Relaxed crystal structures

Y16Bi15WO48 (R3), relaxed in r2SCAN:
{"group": "R3", "cell": {"a": 11.994, "c": 29.82}, "sites": [["Y", "3a", 0, 0, 0], ["Y", "3a", 0, 0, 0.2453], ["Y", "3a", 0, 0, 0.4946], ["Y", "3a", 0, 0, 0.7458], ["Y", "9b", 0.0013, 0.501, 0.996], ["Y", "9b", 0.0096, 0.5013, 0.7477], ["Y", "9b", 0.1657, 0.8317, 0.579], ["Y", "9b", 0.1698, 0.8281, 0.8285], ["Bi", "3a", 0, 0, 0.3531], ["Bi", "3a", 0, 0, 0.6035], ["Bi", "3a", 0, 0, 0.8523], ["Bi", "9b", 0.0015, 0.5023, 0.3536], ["Bi", "9b", 0.0025, 0.4982, 0.6033], ["Bi", "9b", 0.163, 0.3351, 0.1888], ["Bi", "9b", 0.1656, 0.8312, 0.4366], ["W", "3a", 0, 0, 0.1029], ["O", "9b", 0.0016, 0.1354, 0.0561], ["O", "9b", 0.0129, 0.3685, 0.8037], ["O", "9b", 0.0145, 0.7029, 0.385], ["O", "9b", 0.0173, 0.1455, 0.5502], ["O", "9b", 0.0193, 0.3125, 0.6339], ["O", "9b", 0.0191, 0.6445, 0.5504], ["O", "9b", 0.0186, 0.8132, 0.6331], ["O", "9b", 0.0191, 0.875, 0.3018], ["O", "9b", 0.0199, 0.2105, 0.3858], ["O", "9b", 0.0203, 0.8414, 0.1345], ["O", "9b", 0.021, 0.2083, 0.8846], ["O", "9b", 0.0269, 0.8771, 0.801], ["O", "9b", 0.1818, 0.7091, 0.1356], ["O", "9b", 0.1825, 0.4766, 0.8865], ["O", "9b", 0.1883, 0.0469, 0.7177], ["O", "9b", 0.1877, 0.1441, 0.9696]]}

Y15Bi16NiO48 (P1), relaxed in r2SCAN:
{"group": "P1", "cell": {"a": 12.045, "b": 12.032, "c": 12.148, "alpha": 89.99, "beta": 60.37, "gamma": 120}, "sites": [["Ni", "1a", 0.994, -0.0043, 0.4998], ["Y", "1a", 0.0022, 0.7521, 0.2464], ["Y", "1a", 0.0031, 0.0025, 0.9968], ["Y", "1a", 0.0018, 0.748, 0.7452], ["Y", "1a", 0.0008, 0.5027, 0.4988], ["Y", "1a", 0.0039, 0.251, 0.2471], ["Y", "1a", 0.0018, 0.5012, 0.998], ["Y", "1a", 0.0069, 0.2528, 0.7448], ["Y", "1a", 0.5017, 0.0009, 0.4998], ["Y", "1a", 0.4971, 0.7473, 0.2527], ["Y", "1a", 0.5011, -0.0008, 0.9963], ["Y", "1a", 0.4978, 0.7519, 0.7482], ["Y", "1a", 0.4991, 0.4978, 0.4984], ["Y", "1a", 0.5019, 0.2507, 0.2446], ["Y", "1a", 0.5021, 0.5009, 0.9976], ["Y", "1a", 0.5028, 0.2516, 0.745], ["Bi", "1a", 0.7876, 0.3933, 0.3165], ["Bi", "1a", 0.2889, 0.1437, 0.0682], ["Bi", "1a", 0.7848, 0.3886, 0.8178], ["Bi", "1a", 0.2712, 0.1337, 0.5605], ["Bi", "1a", 0.7917, 0.8954, 0.3185], ["Bi", "1a", 0.292, 0.646, 0.068], ["Bi", "1a", 0.7997, 0.8988, 0.7995], ["Bi", "1a", 0.2865, 0.6432, 0.5714], ["Bi", "1a", 0.2822, 0.3838, 0.3201], ["Bi", "1a", 0.7903, 0.1415, 0.0644], ["Bi", "1a", 0.2923, 0.3956, 0.818], ["Bi", "1a", 0.8012, 0.1409, 0.5656], ["Bi", "1a", 0.2882, 0.8987, 0.3178], ["Bi", "1a", 0.7866, 0.646, 0.0648], ["Bi", "1a", 0.287, 0.8984, 0.8184], ["Bi", "1a", 0.7909, 0.6598, 0.567], ["O", "1a", 0.2436, 0.8218, 0.1626], ["O", "1a", 0.0142, 0.9229, 0.1619], ["O", "1a", 0.908, 0.5877, 0.1702], ["O", "1a", 0.9198, 0.5888, 0.4181], ["O", "1a", 0.7441, 0.6773, 0.415], ["O", "1a", 0.0105, 0.8669, 0.4138], ["O", "1a", 0.2444, 0.821, 0.6644], ["O", "1a", 0.0109, 0.9117, 0.6449], ["O", "1a", 0.9052, 0.5844, 0.6699], ["O", "1a", 0.9108, 0.5718, 0.9172], ["O", "1a", 0.7451, 0.6746, 0.9125], ["O", "1a", 0.0117, 0.8438, 0.9095], ["O", "1a", 0.2468, 0.3213, 0.1619], ["O", "1a", 0.0097, 0.4211, 0.1693], ["O", "1a", 0.9146, 0.0935, 0.163], ["O", "1a", 0.9342, 0.0745, 0.4155], ["O", "1a", 0.7493, 0.1636, 0.4181], ["O", "1a", 0.0171, 0.3415, 0.4146], ["O", "1a", 0.2469, 0.3206, 0.6669], ["O", "1a", 0.0136, 0.422, 0.6641], ["O", "1a", 0.9431, 0.0978, 0.6449], ["O", "1a", 0.9137, 0.0717, 0.9131], ["O", "1a", 0.7469, 0.1671, 0.9089], ["O", "1a", 0.0115, 0.34, 0.9159], ["O", "1a", 0.7429, 0.8228, 0.1695], ["O", "1a", 0.5066, 0.9205, 0.1712], ["O", "1a", 0.4091, 0.5878, 0.1676], ["O", "1a", 0.4058, 0.5673, 0.4192], ["O", "1a", 0.2428, 0.6769, 0.4195], ["O", "1a", 0.5141, 0.8381, 0.4201], ["O", "1a", 0.7492, 0.8379, 0.6502], ["O", "1a", 0.5106, 0.9259, 0.6703], ["O", "1a", 0.4118, 0.591, 0.6647], ["O", "1a", 0.4162, 0.5736, 0.9119], ["O", "1a", 0.2428, 0.672, 0.918], ["O", "1a", 0.5151, 0.8386, 0.9159], ["O", "1a", 0.7434, 0.3204, 0.1693], ["O", "1a", 0.5166, 0.4241, 0.1625], ["O", "1a", 0.4179, 0.0925, 0.1588], ["O", "1a", 0.4091, 0.0661, 0.412], ["O", "1a", 0.2339, 0.1591, 0.4065], ["O", "1a", 0.5024, 0.3343, 0.4153], ["O", "1a", 0.7446, 0.3172, 0.6642], ["O", "1a", 0.5203, 0.4306, 0.6649], ["O", "1a", 0.4082, 0.0902, 0.6652], ["O", "1a", 0.4122, 0.0707, 0.9127], ["O", "1a", 0.2467, 0.1754, 0.9139], ["O", "1a", 0.5154, 0.3397, 0.9146]]}

Y16Bi15RuO48 (P1), relaxed in r2SCAN:
{"group": "P1", "cell": {"a": 11.954, "b": 12.287, "c": 12.253, "alpha": 90.51, "beta": 60.53, "gamma": 121.17}, "sites": [["Y", "1a", 0.0017, 0.0008, 0.4975], ["Y", "1a", -0.0038, 0.7496, 0.2489], ["Y", "1a", 0.0013, 0.0005, 1.0027], ["Y", "1a", -0.0003, 0.7498, 0.7501], ["Y", "1a", -0.0031, 0.4964, 0.494], ["Y", "1a", -0.0048, 0.2619, 0.2541], ["Y", "1a", -0.002, 0.5004, 1.0055], ["Y", "1a", 0.0018, 0.252, 0.7502], ["Y", "1a", 0.5041, 0.0061, 0.5011], ["Y", "1a", 0.5027, 0.7528, 0.2502], ["Y", "1a", 0.5023, 0.0015, 0.9991], ["Y", "1a", 0.5002, 0.7537, 0.747], ["Y", "1a", 0.5062, 0.4951, 0.4959], ["Y", "1a", 0.5122, 0.2561, 0.2607], ["Y", "1a", 0.4992, 0.4981, 0.9989], ["Y", "1a", 0.502, 0.2558, 0.7486], ["Ru", "1a", 0.8078, 0.4197, 0.2999], ["Bi", "1a", 0.2745, 0.1292, 0.0749], ["Bi", "1a", 0.7751, 0.3972, 0.8214], ["Bi", "1a", 0.2604, 0.1169, 0.585], ["Bi", "1a", 0.7709, 0.9025, 0.3268], ["Bi", "1a", 0.2841, 0.6416, 0.0716], ["Bi", "1a", 0.7718, 0.8922, 0.8231], ["Bi", "1a", 0.2678, 0.6208, 0.5731], ["Bi", "1a", 0.2751, 0.3955, 0.322], ["Bi", "1a", 0.7709, 0.1238, 0.0742], ["Bi", "1a", 0.2759, 0.4002, 0.8216], ["Bi", "1a", 0.7733, 0.1313, 0.5769], ["Bi", "1a", 0.2763, 0.8986, 0.3234], ["Bi", "1a", 0.7679, 0.6227, 0.0767], ["Bi", "1a", 0.2679, 0.8969, 0.8266], ["Bi", "1a", 0.7725, 0.6253, 0.5713], ["O", "1a", 0.2472, 0.8236, 0.1659], ["O", "1a", 0.0533, 0.9334, 0.1396], ["O", "1a", 0.9038, 0.5902, 0.1659], ["O", "1a", 0.8957, 0.5546, 0.4103], ["O", "1a", 0.7482, 0.6797, 0.4222], ["O", "1a", 0.0504, 0.8654, 0.391], ["O", "1a", 0.2499, 0.8258, 0.6693], ["O", "1a", 0.0418, 0.9266, 0.6427], ["O", "1a", 0.9242, 0.5871, 0.6646], ["O", "1a", 0.9183, 0.5814, 0.92], ["O", "1a", 0.7478, 0.672, 0.914], ["O", "1a", 0.0512, 0.8739, 0.8867], ["O", "1a", 0.2444, 0.3261, 0.167], ["O", "1a", 0.0326, 0.449, 0.1681], ["O", "1a", 0.9168, 0.093, 0.1735], ["O", "1a", 0.9184, 0.0863, 0.4199], ["O", "1a", 0.7479, 0.1918, 0.4258], ["O", "1a", 0.0522, 0.367, 0.3932], ["O", "1a", 0.2507, 0.3236, 0.666], ["O", "1a", 0.0488, 0.4268, 0.6368], ["O", "1a", 0.9177, 0.0838, 0.6715], ["O", "1a", 0.9191, 0.0807, 0.9204], ["O", "1a", 0.7499, 0.1752, 0.9174], ["O", "1a", 0.0478, 0.369, 0.8941], ["O", "1a", 0.7512, 0.828, 0.1704], ["O", "1a", 0.5507, 0.9278, 0.1359], ["O", "1a", 0.4253, 0.5874, 0.1691], ["O", "1a", 0.4217, 0.581, 0.4197], ["O", "1a", 0.247, 0.6699, 0.4153], ["O", "1a", 0.5525, 0.8768, 0.3871], ["O", "1a", 0.748, 0.8206, 0.6651], ["O", "1a", 0.5551, 0.9355, 0.6366], ["O", "1a", 0.4149, 0.5876, 0.6691], ["O", "1a", 0.4168, 0.5811, 0.9199], ["O", "1a", 0.2483, 0.6754, 0.9222], ["O", "1a", 0.5465, 0.8661, 0.8914], ["O", "1a", 0.7571, 0.3227, 0.1795], ["O", "1a", 0.5492, 0.4253, 0.1435], ["O", "1a", 0.4275, 0.0905, 0.1737], ["O", "1a", 0.4039, 0.0713, 0.4288], ["O", "1a", 0.2516, 0.1782, 0.4246], ["O", "1a", 0.5871, 0.3777, 0.3882], ["O", "1a", 0.7485, 0.3239, 0.6668], ["O", "1a", 0.5417, 0.4365, 0.6508], ["O", "1a", 0.4133, 0.0862, 0.6755], ["O", "1a", 0.423, 0.0865, 0.9196], ["O", "1a", 0.2501, 0.1771, 0.9216], ["O", "1a", 0.5539, 0.371, 0.8879]]}

Y16Bi15MnO48 (P1), relaxed in r2SCAN:
{"group": "P1", "cell": {"a": 11.994, "b": 12.086, "c": 12.138, "alpha": 90.87, "beta": 60.28, "gamma": 120.58}, "sites": [["Y", "1a", 0.0017, 0.0008, 0.4975], ["Y", "1a", -0.0092, 0.7504, 0.2535], ["Y", "1a", -0.0106, -0.0021, 1.008], ["Y", "1a", -0.0101, 0.7409, 0.7505], ["Y", "1a", -0.0179, 0.496, 0.4883], ["Y", "1a", -0.0156, 0.2581, 0.2524], ["Y", "1a", -0.0048, 0.503, 1.001], ["Y", "1a", -0.005, 0.248, 0.7482], ["Y", "1a", 0.4896, -0.0054, 0.5085], ["Y", "1a", 0.4965, 0.7459, 0.2512], ["Y", "1a", 0.4934, -0.0003, 1.0002], ["Y", "1a", 0.4937, 0.7503, 0.7509], ["Y", "1a", 0.4989, 0.4959, 0.4985], ["Y", "1a", 0.5047, 0.2556, 0.2611], ["Y", "1a", 0.4971, 0.4991, 0.9986], ["Y", "1a", 0.4902, 0.2478, 0.7499], ["Mn", "1a", 0.7975, 0.4264, 0.2961], ["Bi", "1a", 0.2837, 0.1506, 0.0716], ["Bi", "1a", 0.7839, 0.3898, 0.8125], ["Bi", "1a", 0.2565, 0.1171, 0.5892], ["Bi", "1a", 0.7815, 0.9007, 0.3272], ["Bi", "1a", 0.2786, 0.6392, 0.0748], ["Bi", "1a", 0.771, 0.8875, 0.8292], ["Bi", "1a", 0.2711, 0.6322, 0.5674], ["Bi", "1a", 0.2783, 0.3896, 0.3179], ["Bi", "1a", 0.7785, 0.1418, 0.0698], ["Bi", "1a", 0.2802, 0.3968, 0.8202], ["Bi", "1a", 0.7819, 0.1434, 0.5717], ["Bi", "1a", 0.2909, 0.8948, 0.318], ["Bi", "1a", 0.7865, 0.6439, 0.0722], ["Bi", "1a", 0.2729, 0.8885, 0.829], ["Bi", "1a", 0.7705, 0.6465, 0.5789], ["O", "1a", 0.2368, 0.8196, 0.1691], ["O", "1a", 0.0077, 0.9299, 0.1763], ["O", "1a", 0.9181, 0.6188, 0.142], ["O", "1a", 0.8774, 0.5389, 0.3956], ["O", "1a", 0.7359, 0.6845, 0.4261], ["O", "1a", 0.0104, 0.8308, 0.4228], ["O", "1a", 0.2331, 0.8114, 0.6738], ["O", "1a", 0.0339, 0.9279, 0.6542], ["O", "1a", 0.9057, 0.5838, 0.6599], ["O", "1a", 0.9014, 0.565, 0.9145], ["O", "1a", 0.7398, 0.6757, 0.9023], ["O", "1a", 0.0052, 0.8396, 0.918], ["O", "1a", 0.2304, 0.3195, 0.1613], ["O", "1a", 0.0049, 0.4428, 0.1788], ["O", "1a", 0.8949, 0.091, 0.171], ["O", "1a", 0.9142, 0.0719, 0.4132], ["O", "1a", 0.7318, 0.1643, 0.4292], ["O", "1a", 0.0089, 0.3392, 0.4148], ["O", "1a", 0.2396, 0.3209, 0.6656], ["O", "1a", 0.0054, 0.4139, 0.6579], ["O", "1a", 0.9105, 0.0797, 0.6689], ["O", "1a", 0.9006, 0.0679, 0.9222], ["O", "1a", 0.7385, 0.17, 0.9126], ["O", "1a", 0.0063, 0.3412, 0.9169], ["O", "1a", 0.7398, 0.8169, 0.1715], ["O", "1a", 0.514, 0.9178, 0.1618], ["O", "1a", 0.407, 0.5845, 0.1675], ["O", "1a", 0.4046, 0.5635, 0.4165], ["O", "1a", 0.2309, 0.6607, 0.413], ["O", "1a", 0.4976, 0.8345, 0.4203], ["O", "1a", 0.7423, 0.8124, 0.6629], ["O", "1a", 0.5075, 0.924, 0.6737], ["O", "1a", 0.4033, 0.588, 0.6698], ["O", "1a", 0.4069, 0.5717, 0.9171], ["O", "1a", 0.2426, 0.6728, 0.921], ["O", "1a", 0.5276, 0.8466, 0.9102], ["O", "1a", 0.7525, 0.334, 0.177], ["O", "1a", 0.4995, 0.4094, 0.1692], ["O", "1a", 0.42, 0.0913, 0.1724], ["O", "1a", 0.4019, 0.0708, 0.4279], ["O", "1a", 0.2458, 0.1776, 0.425], ["O", "1a", 0.5884, 0.3816, 0.3882], ["O", "1a", 0.7342, 0.3143, 0.6604], ["O", "1a", 0.5061, 0.4246, 0.6713], ["O", "1a", 0.3861, 0.0763, 0.6807], ["O", "1a", 0.4051, 0.0705, 0.9179], ["O", "1a", 0.234, 0.1702, 0.9252], ["O", "1a", 0.5113, 0.3408, 0.9123]]}

Y16Bi15CoO48 (P1), relaxed in r2SCAN:
{"group": "P1", "cell": {"a": 11.984, "b": 12.321, "c": 12.365, "alpha": 90.35, "beta": 60.13, "gamma": 120.81}, "sites": [["Y", "1a", 0.0017, 0.0008, 0.4975], ["Y", "1a", -0.003, 0.7421, 0.2461], ["Y", "1a", 0.0019, -0.0042, 1.0003], ["Y", "1a", -0.001, 0.7447, 0.7489], ["Y", "1a", 0.0013, 0.4967, 0.4967], ["Y", "1a", -0.0111, 0.2562, 0.2551], ["Y", "1a", 0.0016, 0.4975, 0.9899], ["Y", "1a", 0.0048, 0.2477, 0.7475], ["Y", "1a", 0.4978, -0.0062, 0.5022], ["Y", "1a", 0.5064, 0.7522, 0.249], ["Y", "1a", 0.5034, -0.0024, 1.0006], ["Y", "1a", 0.4997, 0.744, 0.7454], ["Y", "1a", 0.5124, 0.4886, 0.4891], ["Y", "1a", 0.4995, 0.2453, 0.2525], ["Y", "1a", 0.4996, 0.4945, 0.9969], ["Y", "1a", 0.5043, 0.2489, 0.7457], ["Co", "1a", 0.7928, 0.4084, 0.2666], ["Bi", "1a", 0.2704, 0.1209, 0.0723], ["Bi", "1a", 0.7699, 0.3915, 0.8219], ["Bi", "1a", 0.2615, 0.1109, 0.5809], ["Bi", "1a", 0.7752, 0.8979, 0.3237], ["Bi", "1a", 0.2938, 0.6441, 0.0624], ["Bi", "1a", 0.7765, 0.8882, 0.8215], ["Bi", "1a", 0.2739, 0.6135, 0.5702], ["Bi", "1a", 0.2705, 0.3968, 0.317], ["Bi", "1a", 0.7736, 0.1239, 0.0718], ["Bi", "1a", 0.281, 0.393, 0.8146], ["Bi", "1a", 0.7652, 0.1196, 0.5781], ["Bi", "1a", 0.2644, 0.8885, 0.324], ["Bi", "1a", 0.768, 0.6187, 0.0733], ["Bi", "1a", 0.2652, 0.8903, 0.8266], ["Bi", "1a", 0.7721, 0.6221, 0.5706], ["O", "1a", 0.25, 0.8169, 0.163], ["O", "1a", 0.0579, 0.9264, 0.1324], ["O", "1a", 0.911, 0.5919, 0.1539], ["O", "1a", 0.9293, 0.5891, 0.4172], ["O", "1a", 0.7504, 0.6711, 0.4165], ["O", "1a", 0.0545, 0.8751, 0.3817], ["O", "1a", 0.247, 0.8184, 0.6718], ["O", "1a", 0.0376, 0.9225, 0.6454], ["O", "1a", 0.9193, 0.5812, 0.6692], ["O", "1a", 0.9164, 0.5785, 0.9148], ["O", "1a", 0.7475, 0.6718, 0.9125], ["O", "1a", 0.0482, 0.8672, 0.8859], ["O", "1a", 0.2434, 0.3283, 0.1639], ["O", "1a", -0.0217, 0.4165, 0.182], ["O", "1a", 0.9231, 0.0878, 0.1723], ["O", "1a", 0.9224, 0.0862, 0.42], ["O", "1a", 0.7397, 0.1675, 0.4294], ["O", "1a", 0.0516, 0.3717, 0.3842], ["O", "1a", 0.2568, 0.3197, 0.6605], ["O", "1a", 0.0552, 0.4231, 0.6326], ["O", "1a", 0.9155, 0.0803, 0.6747], ["O", "1a", 0.9253, 0.0806, 0.9181], ["O", "1a", 0.752, 0.1695, 0.9168], ["O", "1a", 0.0597, 0.3697, 0.8831], ["O", "1a", 0.7538, 0.8244, 0.1698], ["O", "1a", 0.5543, 0.9284, 0.1373], ["O", "1a", 0.4252, 0.5903, 0.1656], ["O", "1a", 0.4286, 0.5767, 0.4157], ["O", "1a", 0.2527, 0.6672, 0.418], ["O", "1a", 0.5547, 0.8692, 0.388], ["O", "1a", 0.7483, 0.8253, 0.668], ["O", "1a", 0.5476, 0.9239, 0.6426], ["O", "1a", 0.4284, 0.5821, 0.6624], ["O", "1a", 0.4194, 0.5766, 0.9161], ["O", "1a", 0.247, 0.6656, 0.919], ["O", "1a", 0.525, 0.8428, 0.9101], ["O", "1a", 0.7479, 0.3214, 0.1434], ["O", "1a", 0.5447, 0.4226, 0.1413], ["O", "1a", 0.4164, 0.0792, 0.1731], ["O", "1a", 0.404, 0.0651, 0.4249], ["O", "1a", 0.2491, 0.1747, 0.4269], ["O", "1a", 0.593, 0.3678, 0.3747], ["O", "1a", 0.7514, 0.3208, 0.6657], ["O", "1a", 0.5529, 0.4269, 0.6364], ["O", "1a", 0.4137, 0.0787, 0.6751], ["O", "1a", 0.4273, 0.084, 0.9194], ["O", "1a", 0.2518, 0.1696, 0.9165], ["O", "1a", 0.5539, 0.3695, 0.8832]]}

Y16Bi15CrO48 (P1), relaxed in r2SCAN:
{"group": "P1", "cell": {"a": 11.971, "b": 12.33, "c": 12.263, "alpha": 90.61, "beta": 60.5, "gamma": 121.26}, "sites": [["Y", "1a", 0.0017, 0.0008, 0.4975], ["Y", "1a", 0.0003, 0.7579, 0.2467], ["Y", "1a", 0, 0.0021, 1.0022], ["Y", "1a", -0.0015, 0.7508, 0.7494], ["Y", "1a", -0.0044, 0.4977, 0.4918], ["Y", "1a", -0.0064, 0.2624, 0.2523], ["Y", "1a", 0.0008, 0.5024, 0.9986], ["Y", "1a", 0.002, 0.2543, 0.7477], ["Y", "1a", 0.502, 0.0044, 0.5015], ["Y", "1a", 0.5018, 0.7539, 0.2479], ["Y", "1a", 0.5019, 0.0028, 0.9975], ["Y", "1a", 0.5002, 0.7542, 0.7474], ["Y", "1a", 0.5059, 0.4982, 0.4931], ["Y", "1a", 0.513, 0.2594, 0.2583], ["Y", "1a", 0.498, 0.4998, 0.998], ["Y", "1a", 0.5002, 0.2556, 0.7478], ["Cr", "1a", 0.8061, 0.4339, 0.29], ["Bi", "1a", 0.2757, 0.1332, 0.0731], ["Bi", "1a", 0.7738, 0.3984, 0.8191], ["Bi", "1a", 0.2608, 0.1178, 0.583], ["Bi", "1a", 0.7686, 0.9034, 0.326], ["Bi", "1a", 0.2737, 0.6355, 0.0748], ["Bi", "1a", 0.7698, 0.8954, 0.8233], ["Bi", "1a", 0.2664, 0.6215, 0.5706], ["Bi", "1a", 0.2725, 0.3961, 0.3206], ["Bi", "1a", 0.7702, 0.1264, 0.0723], ["Bi", "1a", 0.2766, 0.4015, 0.8181], ["Bi", "1a", 0.7717, 0.1283, 0.5757], ["Bi", "1a", 0.2784, 0.9021, 0.3218], ["Bi", "1a", 0.7664, 0.6233, 0.0753], ["Bi", "1a", 0.2656, 0.8971, 0.827], ["Bi", "1a", 0.7709, 0.6227, 0.5677], ["O", "1a", 0.2485, 0.8272, 0.1658], ["O", "1a", 0.0535, 0.9382, 0.1391], ["O", "1a", 0.9185, 0.5979, 0.1618], ["O", "1a", 0.8925, 0.5544, 0.4074], ["O", "1a", 0.7489, 0.6821, 0.4194], ["O", "1a", 0.0524, 0.8678, 0.3895], ["O", "1a", 0.2477, 0.8258, 0.6699], ["O", "1a", 0.0467, 0.928, 0.6388], ["O", "1a", 0.9235, 0.5883, 0.6636], ["O", "1a", 0.9174, 0.583, 0.9192], ["O", "1a", 0.7468, 0.6728, 0.9166], ["O", "1a", 0.0498, 0.8747, 0.8871], ["O", "1a", 0.2435, 0.3274, 0.1646], ["O", "1a", 0.0294, 0.4477, 0.165], ["O", "1a", 0.9135, 0.0928, 0.1731], ["O", "1a", 0.9219, 0.0884, 0.4186], ["O", "1a", 0.747, 0.1849, 0.426], ["O", "1a", 0.0531, 0.3714, 0.3882], ["O", "1a", 0.2512, 0.3263, 0.663], ["O", "1a", 0.0479, 0.4276, 0.6336], ["O", "1a", 0.9211, 0.0851, 0.6705], ["O", "1a", 0.9201, 0.085, 0.9202], ["O", "1a", 0.7502, 0.1767, 0.9152], ["O", "1a", 0.0507, 0.3724, 0.8886], ["O", "1a", 0.7501, 0.8283, 0.1694], ["O", "1a", 0.5535, 0.9302, 0.1326], ["O", "1a", 0.4229, 0.5873, 0.1689], ["O", "1a", 0.4202, 0.5822, 0.4177], ["O", "1a", 0.2458, 0.671, 0.4137], ["O", "1a", 0.5491, 0.8754, 0.3865], ["O", "1a", 0.7487, 0.8227, 0.6657], ["O", "1a", 0.5551, 0.9337, 0.6346], ["O", "1a", 0.4172, 0.5893, 0.6673], ["O", "1a", 0.4141, 0.5823, 0.9214], ["O", "1a", 0.2486, 0.6767, 0.9208], ["O", "1a", 0.5519, 0.8734, 0.8855], ["O", "1a", 0.7606, 0.3361, 0.1756], ["O", "1a", 0.5475, 0.4267, 0.1417], ["O", "1a", 0.4301, 0.0929, 0.1721], ["O", "1a", 0.41, 0.0775, 0.4265], ["O", "1a", 0.252, 0.1786, 0.4236], ["O", "1a", 0.5938, 0.3879, 0.3802], ["O", "1a", 0.7476, 0.3263, 0.6646], ["O", "1a", 0.5407, 0.435, 0.6471], ["O", "1a", 0.4131, 0.0855, 0.6755], ["O", "1a", 0.4229, 0.0888, 0.919], ["O", "1a", 0.2494, 0.1783, 0.9208], ["O", "1a", 0.5533, 0.3735, 0.8857]]}

Y15Bi16MoO48 (R3), relaxed in r2SCAN:
{"group": "R3", "cell": {"a": 12.064, "c": 29.914}, "sites": [["Y", "3a", 0, 0, 0], ["Y", "3a", 0, 0, 0.2486], ["Y", "3a", 0, 0, 0.4986], ["Y", "9b", 0, 0.5013, 0.2488], ["Y", "9b", 0.0002, 0.5011, 0.7491], ["Y", "9b", 0.1653, 0.8305, 0.8318], ["Y", "9b", 0.1674, 0.8325, 0.3317], ["Bi", "3a", 0, 0, 0.1063], ["Bi", "3a", 0, 0, 0.3548], ["Bi", "3a", 0, 0, 0.6061], ["Bi", "3a", 0, 0, 0.8537], ["Bi", "9b", 0.003, 0.5008, 0.6052], ["Bi", "9b", 0.005, 0.5017, 0.3559], ["Bi", "9b", 0.1654, 0.3359, 0.1888], ["Bi", "9b", 0.1693, 0.3419, 0.4376], ["Mo", "3a", 0, 0, 0.7523], ["O", "9b", 0.0194, 0.3062, 0.8867], ["O", "9b", 0.0193, 0.6424, 0.8057], ["O", "9b", 0.0187, 0.8741, 0.0558], ["O", "9b", 0.02, 0.3117, 0.3874], ["O", "9b", 0.0199, 0.8751, 0.5547], ["O", "9b", 0.0205, 0.2101, 0.1378], ["O", "9b", 0.0214, 0.2104, 0.6369], ["O", "9b", 0.0207, 0.7086, 0.6377], ["O", "9b", 0.0213, 0.8152, 0.8878], ["O", "9b", 0.0219, 0.1449, 0.3053], ["O", "9b", 0.0252, 0.807, 0.3885], ["O", "9b", 0.0365, 0.1476, 0.7999], ["O", "9b", 0.1776, 0.1321, 0.7202], ["O", "9b", 0.186, 0.4789, 0.138], ["O", "9b", 0.1884, 0.4777, 0.6389], ["O", "9b", 0.1889, 0.7113, 0.8884]]}
